Relaxed structures: I-42d CuGaSe2(101) on P3121 BaZnO2(10-12)

2 cells of CuGaSe2(101) on 1 of BaZnO2(10-12), with [010] along [1-210]; the film is strained by +4.8% and −1.7% in the plane and −1.8% along its normal. The learned potential PET-MAD placed the film on the substrate, for up to three pairs of terminations. DFT then relaxed up to 6 Å on each side of the interface, with the rest of the substrate held and the rest of the film rigid, and the same atoms of each slab alone.

The interface (21 Ba, 20 Cu, 20 Ga, 42 O, 40 Se and 21 Zn atoms), relaxed in r2SCAN+rVV10:
164
Lattice="5.8628 0 0 0 12.1664 0 0 0 57.6" pbc="T T F"
O 1.298 6.515 6.98
O 5.608 2.209 7.063
Zn 1.014 1.015 7.311
Ba 3.709 7.023 7.338
O 2.315 11.988 7.54
Ba 0.828 4.258 8.145
Zn 3.113 10.528 8.311
Zn 1.133 7.358 8.69
O 2.445 8.848 8.741
Ba 3.996 1.588 8.967
O 1.488 1.796 9.532
O 2.465 5.946 9.585
O 5.354 6.98 9.572
O 4.269 11.132 9.72
O 5.046 3.824 10.194
Ba 0.951 11.467 10.185
Zn 4.153 5.499 10.319
Zn 0.528 2.562 10.969
Ba 3.874 8.578 10.983
O 5.128 1.153 11.72
Zn 4.127 11.691 11.688
Ba 1.04 5.914 11.837
O 4.277 5.967 12.278
O 5.354 10.25 12.409
O 2.423 11.212 12.377
O 1.328 3.33 12.528
Ba 3.945 3.379 12.894
O 2.112 8.063 12.975
Zn 1.215 9.754 13.086
Ba 0.904 0.684 13.791
Zn 3.432 6.767 13.791
Zn 1.215 3.78 14.496
O 2.112 5.471 14.607
Ba 3.945 10.154 14.688
O 1.328 10.203 15.054
O 2.423 2.321 15.205
O 5.354 3.284 15.174
O 4.259 7.568 15.325
Ba 1.014 7.617 15.69
O 5.044 0.134 15.771
Zn 4.147 1.825 15.883
Ba 3.836 4.921 16.588
Zn 0.501 11.005 16.588
Zn 4.147 8.017 17.293
O 5.044 9.708 17.404
Ba 1.014 2.226 17.485
O 4.259 2.275 17.851
O 5.354 6.559 18.002
O 2.423 7.522 17.97
O 1.328 11.806 18.121
Ba 3.945 11.855 18.487
O 2.112 4.372 18.568
Zn 1.215 6.063 18.679
Zn 3.432 3.076 19.384
Ba 0.904 9.159 19.384
Zn 1.215 0.089 20.089
O 2.112 1.78 20.201
Ba 3.945 6.463 20.282
O 1.328 6.512 20.647
O 5.373 11.714 20.704
O 2.457 10.798 20.796
O 4.245 3.853 20.916
Ba 0.996 3.936 21.292
O 5.074 8.604 21.412
Zn 4.181 10.301 21.487
Ba 3.917 1.204 22.121
Zn 0.496 7.269 22.219
Zn 4.036 4.3 22.846
O 4.963 5.961 22.919
Ba 1.049 10.732 23.096
O 4.379 10.842 23.411
O 5.332 2.891 23.636
O 2.348 3.861 23.621
O 1.231 7.815 23.895
Ba 3.862 8.214 24.04
O 2.399 0.774 24.147
Zn 1.169 2.228 24.218
Ba 0.597 5.395 24.972
Zn 3.441 11.498 25.003
O 2.3 9.997 25.221
Ba 3.788 2.769 25.797
Zn 1.053 8.795 25.797
O 1.292 2.743 26.116
O 5.32 7.968 26.258
Se 5.305 12.075 26.862
Se 2.806 6.063 27.141
Ga 0.827 1.886 27.64
Ga 4.306 7.899 27.78
Se 2.658 9.606 28.303
Se 5.459 3.793 28.47
Ga 3.969 11.521 28.822
Ga 1.229 5.538 28.951
Se 2.501 1.258 29.359
Se 5.652 7.352 29.676
Cu 3.959 3.034 30.186
Cu 1.171 9.264 30.158
Se 5.496 11.05 30.691
Se 2.636 4.92 30.803
Cu 1.167 0.662 31.322
Cu 4.063 6.756 31.389
Se 5.527 2.467 31.944
Se 2.606 8.582 31.962
Ga 1.128 4.329 32.588
Ga 4.059 10.412 32.588
Se 2.593 0.086 33.196
Se 5.524 6.169 33.196
Ga 4.058 1.929 33.804
Ga 1.127 8.012 33.804
Se 2.595 3.764 34.448
Se 5.527 9.847 34.448
Cu 4.057 5.596 35.031
Cu 1.125 11.679 35.031
Se 5.527 1.332 35.647
Se 2.595 7.415 35.647
Cu 1.131 3.149 36.267
Cu 4.063 9.232 36.267
Se 5.525 4.979 36.845
Se 2.594 11.062 36.845
Ga 4.059 0.731 37.49
Ga 1.128 6.814 37.49
Se 2.593 2.571 38.099
Se 5.524 8.655 38.099
Ga 4.058 4.414 38.706
Ga 1.127 10.498 38.706
Se 5.527 0.166 39.35
Se 2.595 6.25 39.35
Cu 1.125 1.998 39.933
Cu 4.057 8.081 39.933
Se 5.527 3.818 40.55
Se 2.595 9.901 40.55
Cu 1.131 5.635 41.169
Cu 4.063 11.718 41.169
Se 2.594 1.381 41.748
Se 5.525 7.464 41.748
Ga 4.059 3.216 42.393
Ga 1.127 9.3 42.393
Se 2.593 5.057 43.001
Se 5.524 11.14 43.001
Ga 1.127 0.817 43.609
Ga 4.058 6.9 43.609
Se 5.527 2.652 44.253
Se 2.595 8.735 44.253
Cu 1.125 4.484 44.836
Cu 4.057 10.567 44.836
Se 2.595 0.22 45.452
Se 5.527 6.303 45.452
Cu 4.075 2.017 46.095
Cu 1.143 8.1 46.095
Se 2.603 3.853 46.631
Se 5.534 9.936 46.631
Ga 4.064 5.669 47.287
Ga 1.133 11.752 47.287
Se 5.586 1.477 47.897
Se 2.655 7.561 47.897
Ga 1.227 3.301 48.58
Ga 4.158 9.385 48.58
Se 5.653 5.234 49.088
Se 2.722 11.317 49.088
Cu 3.742 1.399 49.348
Cu 0.81 7.482 49.348
Cu 4.012 3.936 49.947
Cu 1.08 10.019 49.947
Se 2.271 2.695 50.625
Se 5.202 8.778 50.625

The strained slab of I-42d CuGaSe2(101) alone (20 Cu, 20 Ga and 40 Se atoms), relaxed in r2SCAN+rVV10:
80
Lattice="5.8628 0 0 0 12.1664 0 0 0 38.4" pbc="T T F"
Se 2.642 5.999 7.441
Se 5.573 12.083 7.442
Se 5.493 3.687 8.468
Se 2.562 9.771 8.47
Ga 0.746 1.616 8.627
Ga 3.677 7.699 8.628
Ga 1.14 5.418 9.189
Ga 4.071 11.5 9.19
Se 2.707 1.279 9.917
Se 5.639 7.362 9.917
Cu 4.157 3.182 10.415
Cu 1.225 9.266 10.415
Se 2.593 4.909 11.09
Se 5.524 10.992 11.091
Cu 1.134 0.666 11.646
Cu 4.064 6.749 11.645
Se 5.537 2.497 12.282
Se 2.605 8.581 12.282
Ga 1.136 4.327 12.922
Ga 4.067 10.41 12.922
Se 2.601 0.084 13.531
Se 5.532 6.167 13.531
Ga 4.066 1.927 14.138
Ga 1.135 8.01 14.138
Se 2.603 3.762 14.782
Se 5.535 9.845 14.782
Cu 4.065 5.594 15.365
Cu 1.133 11.677 15.365
Se 5.535 1.33 15.982
Se 2.603 7.413 15.982
Cu 1.139 3.147 16.601
Cu 4.071 9.23 16.601
Se 5.533 4.977 17.18
Se 2.602 11.06 17.18
Ga 4.067 0.729 17.825
Ga 1.136 6.812 17.825
Se 2.601 2.57 18.433
Se 5.532 8.653 18.433
Ga 4.066 4.412 19.041
Ga 1.135 10.496 19.041
Se 5.535 0.164 19.685
Se 2.603 6.247 19.685
Cu 1.133 1.996 20.268
Cu 4.065 8.079 20.268
Se 5.535 3.816 20.884
Se 2.603 9.899 20.884
Cu 1.139 5.633 21.504
Cu 4.071 11.716 21.504
Se 2.602 1.379 22.082
Se 5.533 7.462 22.082
Ga 4.067 3.215 22.727
Ga 1.135 9.298 22.727
Se 2.601 5.055 23.336
Se 5.532 11.138 23.336
Ga 1.135 0.815 23.943
Ga 4.066 6.898 23.943
Se 5.535 2.65 24.587
Se 2.603 8.733 24.587
Cu 1.133 4.482 25.17
Cu 4.065 10.565 25.17
Se 2.603 0.218 25.787
Se 5.535 6.301 25.787
Cu 4.083 2.015 26.429
Cu 1.151 8.098 26.429
Se 2.611 3.851 26.965
Se 5.542 9.934 26.965
Ga 4.072 5.667 27.622
Ga 1.141 11.75 27.622
Se 5.594 1.475 28.231
Se 2.663 7.559 28.231
Ga 1.235 3.299 28.914
Ga 4.166 9.383 28.914
Se 5.661 5.232 29.422
Se 2.73 11.315 29.422
Cu 3.75 1.397 29.682
Cu 0.818 7.48 29.682
Cu 4.02 3.934 30.282
Cu 1.088 10.017 30.282
Se 2.279 2.693 30.959
Se 5.21 8.776 30.959

The interface (21 Ba, 20 Cu, 20 Ga, 42 O, 40 Se and 21 Zn atoms), relaxed in r2SCAN+rVV10:
164
Lattice="5.8628 0 0 0 12.1664 0 0 0 57.6" pbc="T T F"
Ba 0.883 9.814 6.647
O 4.506 9.883 6.971
O 5.543 2.415 7.361
Zn 0.938 1.199 7.702
O 1.948 11.862 7.791
Zn 3.456 10.532 8.309
Ba 0.635 4.428 8.501
O 1.944 9.226 9.091
Ba 3.938 1.623 9.228
Zn 1.279 7.553 9.435
O 1.459 1.98 9.653
O 5.455 6.869 9.82
O 2.362 6.014 9.875
O 4.156 11.224 9.976
Ba 1.034 11.402 10.342
O 4.954 3.828 10.433
Zn 4.101 5.557 10.485
Ba 3.912 8.637 11.051
Zn 0.497 2.563 11.185
Zn 4.143 11.708 11.908
O 5.111 1.199 11.951
Ba 0.977 5.903 12.183
O 4.233 5.966 12.466
O 5.354 10.25 12.61
O 2.423 11.212 12.578
O 1.328 3.33 12.729
Ba 3.945 3.379 13.095
O 2.112 8.063 13.176
Zn 1.215 9.754 13.287
Ba 0.904 0.684 13.992
Zn 3.432 6.767 13.992
Zn 1.215 3.78 14.697
O 2.112 5.471 14.809
Ba 3.945 10.154 14.89
O 1.328 10.203 15.256
O 2.423 2.321 15.407
O 5.354 3.284 15.375
O 4.259 7.568 15.526
Ba 1.014 7.617 15.892
O 5.044 0.134 15.973
Zn 4.147 1.825 16.084
Ba 3.836 4.921 16.789
Zn 0.501 11.005 16.789
Zn 4.147 8.017 17.494
O 5.044 9.708 17.605
Ba 1.014 2.226 17.686
O 4.259 2.275 18.052
O 5.354 6.559 18.203
O 2.423 7.522 18.172
O 1.328 11.806 18.322
Ba 3.945 11.855 18.688
O 2.112 4.372 18.769
Zn 1.215 6.063 18.881
Zn 3.432 3.076 19.585
Ba 0.904 9.159 19.585
Zn 1.215 0.089 20.291
O 2.112 1.78 20.402
Ba 3.945 6.463 20.483
O 1.328 6.512 20.849
O 2.518 10.76 20.837
O 5.38 11.66 20.971
O 4.226 3.909 21.116
Ba 0.969 3.933 21.383
O 5.106 8.612 21.788
Zn 4.109 10.286 21.756
Ba 3.861 1.198 22.41
Zn 0.606 7.159 22.492
Ba 1.002 10.401 22.974
Zn 4.175 4.259 23.176
O 5.097 5.955 23.26
O 2.355 3.9 23.64
O 5.376 2.838 23.809
O 3.982 10.854 23.777
O 1.651 0.586 23.859
O 1.609 7.802 24.036
Zn 1.329 2.379 24.097
Ba 4.147 8.172 24.357
Zn 2.641 11.545 25.148
Ba 0.886 5.305 25.251
O 1.089 10.431 25.487
Ba 5.483 0.279 25.89
Zn 1.288 8.639 25.949
O 5.826 7.371 26.445
O 3.091 0.582 26.57
Se 0.779 2.922 27.446
Se 3.373 9.143 27.426
Ga 2.275 1.088 28.098
Ga 4.97 7.392 28.06
Se 3.634 5.398 28.369
Se 0.672 11.549 28.793
Ga 5.085 3.6 29.174
Ga 2.019 9.681 29.341
Se 3.647 1.788 29.936
Se 0.632 7.783 29.907
Cu 2.221 5.941 30.285
Cu 5.023 12.099 30.556
Se 0.66 4.218 31.039
Se 3.602 10.237 31.099
Cu 2.106 2.412 31.693
Cu 5.037 8.4 31.732
Se 3.56 6.577 32.234
Se 0.684 0.556 32.303
Ga 5.061 4.783 32.914
Ga 2.13 10.867 32.914
Se 3.595 2.943 33.523
Se 0.664 9.026 33.523
Ga 5.061 1.1 34.13
Ga 2.129 7.183 34.13
Se 0.666 5.348 34.774
Se 3.598 11.431 34.774
Cu 2.128 3.516 35.357
Cu 5.059 9.599 35.357
Se 0.666 1.696 35.973
Se 3.598 7.779 35.973
Cu 5.065 5.963 36.593
Cu 2.134 12.046 36.593
Se 3.596 4.133 37.171
Se 0.665 10.216 37.171
Ga 5.061 2.298 37.816
Ga 2.13 8.381 37.816
Se 3.595 0.457 38.425
Se 0.664 6.54 38.425
Ga 2.129 4.697 39.032
Ga 5.061 10.781 39.032
Se 0.666 2.862 39.676
Se 3.598 8.945 39.676
Cu 2.128 1.031 40.259
Cu 5.059 7.114 40.259
Se 3.598 5.294 40.876
Se 0.666 11.377 40.876
Cu 5.065 3.477 41.496
Cu 2.134 9.56 41.496
Se 3.596 1.647 42.074
Se 0.665 7.731 42.074
Ga 2.13 5.895 42.719
Ga 5.061 11.979 42.719
Se 0.664 4.055 43.327
Se 3.595 10.138 43.327
Ga 2.129 2.212 43.935
Ga 5.061 8.295 43.935
Se 0.666 0.377 44.579
Se 3.598 6.46 44.579
Cu 5.059 4.628 45.162
Cu 2.128 10.711 45.162
Se 3.598 2.808 45.778
Se 0.666 8.892 45.778
Cu 5.077 1.012 46.421
Cu 2.146 7.095 46.421
Se 0.674 5.259 46.957
Se 3.605 11.342 46.957
Ga 2.135 3.443 47.613
Ga 5.067 9.526 47.613
Se 0.726 1.551 48.223
Se 3.657 7.635 48.223
Ga 5.161 5.811 48.906
Ga 2.229 11.894 48.906
Se 3.724 3.878 49.414
Se 0.793 9.961 49.414
Cu 4.744 1.63 49.674
Cu 1.813 7.713 49.674
Cu 2.083 5.176 50.273
Cu 5.014 11.259 50.273
Se 3.273 0.334 50.951
Se 0.342 6.417 50.951

The interface (21 Ba, 20 Cu, 20 Ga, 42 O, 40 Se and 21 Zn atoms), relaxed in r2SCAN+rVV10:
164
Lattice="5.8628 0 0 0 12.1664 0 0 0 57.6" pbc="T T F"
Ba 0.841 9.36 6.58
O 4.495 9.628 6.889
Zn 2.082 1.025 7.036
O 2.673 2.671 7.043
O 1.836 11.497 7.451
Zn 3.455 10.379 8.182
Ba 1.12 4.139 8.348
O 2.005 9.116 9.045
Ba 3.978 1.708 9.278
Zn 1.372 7.42 9.354
O 1.428 1.805 9.623
O 2.422 5.857 9.719
O 5.505 6.942 9.813
O 4.085 11.273 9.806
Ba 1.027 11.363 10.117
O 5.089 3.819 10.255
Zn 4.221 5.54 10.313
Ba 3.927 8.62 10.999
Zn 0.518 2.507 11.121
Zn 4.134 11.686 11.779
O 5.029 1.22 11.877
Ba 0.989 5.883 12.076
O 4.22 5.946 12.342
O 5.354 10.25 12.501
O 2.423 11.212 12.47
O 1.328 3.33 12.62
Ba 3.945 3.379 12.986
O 2.112 8.063 13.067
Zn 1.215 9.754 13.179
Ba 0.904 0.684 13.884
Zn 3.432 6.767 13.884
Zn 1.215 3.78 14.589
O 2.112 5.471 14.7
Ba 3.945 10.154 14.781
O 1.328 10.203 15.147
O 2.423 2.321 15.298
O 5.354 3.284 15.266
O 4.259 7.568 15.417
Ba 1.014 7.617 15.783
O 5.044 0.134 15.864
Zn 4.147 1.825 15.975
Ba 3.836 4.921 16.68
Zn 0.501 11.005 16.68
Zn 4.147 8.017 17.385
O 5.044 9.708 17.496
Ba 1.014 2.226 17.578
O 4.259 2.275 17.943
O 5.354 6.559 18.094
O 2.423 7.522 18.063
O 1.328 11.806 18.213
Ba 3.945 11.855 18.579
O 2.112 4.372 18.66
Zn 1.215 6.063 18.772
Zn 3.432 3.076 19.477
Ba 0.904 9.159 19.477
Zn 1.215 0.089 20.182
O 2.112 1.78 20.293
Ba 3.945 6.463 20.374
O 1.328 6.512 20.74
O 2.478 10.764 20.793
O 5.368 11.721 20.857
O 4.222 3.908 21.007
Ba 0.977 3.924 21.283
O 5.078 8.626 21.621
Zn 4.138 10.318 21.597
Zn 0.527 7.191 22.335
Ba 3.912 1.236 22.357
Zn 4.126 4.29 23.025
Ba 0.995 10.485 22.971
O 4.967 6.026 23.131
O 5.447 2.937 23.618
O 2.348 3.867 23.552
O 4.225 10.819 23.608
O 1.443 7.852 23.885
O 1.81 0.561 23.993
Zn 1.32 2.327 24.047
Ba 3.976 8.189 24.169
Zn 3.114 11.575 25.032
Ba 0.731 5.201 25.089
O 1.711 10.299 25.454
Zn 1.343 8.594 25.859
Ba 0.239 0.027 26.316
O 3.701 0.492 26.48
O 1.119 7.032 26.738
Se 1.599 2.895 27.366
Se 4.545 9.069 27.454
Ga 3.062 1.076 28.073
Ga 0.132 7.26 28.261
Se 4.566 5.329 28.49
Se 1.708 11.434 28.956
Ga 0.162 3.543 29.213
Ga 3.119 9.556 29.334
Se 4.582 1.679 29.867
Se 1.687 7.719 30.037
Cu 3.162 5.822 30.41
Cu 0.093 12.022 30.626
Se 1.626 4.072 31.09
Se 4.602 10.133 31.174
Cu 3.125 2.28 31.724
Cu 0.157 8.305 31.805
Se 4.554 6.472 32.304
Se 1.66 0.457 32.361
Ga 0.18 4.673 32.975
Ga 3.111 10.756 32.975
Se 4.577 2.833 33.584
Se 1.645 8.916 33.584
Ga 0.179 0.99 34.191
Ga 3.111 7.073 34.191
Se 1.648 5.238 34.835
Se 4.579 11.321 34.835
Cu 3.109 3.406 35.418
Cu 0.178 9.489 35.418
Se 1.648 1.586 36.035
Se 4.579 7.67 36.035
Cu 0.184 5.853 36.654
Cu 3.115 11.936 36.654
Se 4.577 4.023 37.233
Se 1.646 10.106 37.233
Ga 0.18 2.188 37.878
Ga 3.111 8.271 37.878
Se 4.577 0.347 38.486
Se 1.645 6.43 38.486
Ga 3.111 4.587 39.094
Ga 0.179 10.671 39.094
Se 1.648 2.752 39.737
Se 4.579 8.835 39.737
Cu 3.109 0.921 40.321
Cu 0.178 7.004 40.321
Se 4.579 5.184 40.937
Se 1.648 11.267 40.937
Cu 0.184 3.367 41.557
Cu 3.115 9.45 41.557
Se 4.577 1.537 42.135
Se 1.646 7.621 42.135
Ga 3.111 5.785 42.78
Ga 0.18 11.869 42.78
Se 1.645 3.945 43.389
Se 4.577 10.028 43.389
Ga 3.111 2.102 43.996
Ga 0.179 8.185 43.996
Se 1.648 0.267 44.64
Se 4.579 6.35 44.64
Cu 0.178 4.518 45.223
Cu 3.109 10.601 45.223
Se 4.579 2.698 45.84
Se 1.648 8.781 45.84
Cu 0.196 0.902 46.482
Cu 3.127 6.985 46.482
Se 1.655 5.149 47.018
Se 4.586 11.232 47.018
Ga 3.117 3.333 47.675
Ga 0.185 9.416 47.675
Se 1.707 1.441 48.284
Se 4.638 7.524 48.284
Ga 0.279 5.7 48.967
Ga 3.211 11.784 48.967
Se 4.705 3.768 49.475
Se 1.774 9.851 49.475
Cu 5.725 1.52 49.735
Cu 2.794 7.603 49.735
Cu 3.064 5.066 50.335
Cu 0.133 11.149 50.335
Se 4.255 0.224 51.012
Se 1.324 6.307 51.012
